Relaxed surfaces of SrNiO3 (P63/mmc)

Miller indices refer to the conventional cell with roughly a = 5.3 Å, c = 4.8 Å. A slab's termination, or an adsorbate's site, needn't be the most stable one. Unless it was free, the lattice is the bulk crystal's, which may come from another functional.

A (10-10) slab (6 Ni, 18 O and 6 Sr atoms), relaxed in r2SCAN with the first 10 atoms held:
30
Lattice="4.7351 0 0 0 5.378 0 0 0 27.8199" pbc="T T F"
Sr 3.551 0 12.357
O 3.551 2.689 12.476
O 1.184 1.447 13.193
O 1.184 3.931 13.193
Ni 0 2.689 13.91
Ni 2.368 2.689 13.91
O 3.551 1.447 14.627
O 3.551 3.931 14.627
O 1.184 2.689 15.344
Sr 1.184 0 15.462
O 3.551 0 7.807
Sr 3.551 2.689 7.957
O 1.184 1.278 8.549
O 1.184 4.1 8.549
Ni 0.008 0 9.22
Ni 2.36 0 9.22
O 3.551 1.241 9.959
O 3.551 4.137 9.959
O 1.184 0 10.678
Sr 1.184 2.689 10.837
Sr 3.551 2.689 16.983
O 3.551 0 17.142
O 1.184 1.241 17.86
O 1.184 4.137 17.86
Ni 2.375 0 18.6
Ni 4.727 0 18.6
O 3.551 1.278 19.271
O 3.551 4.1 19.271
Sr 1.184 2.689 19.863
O 1.184 0 20.013
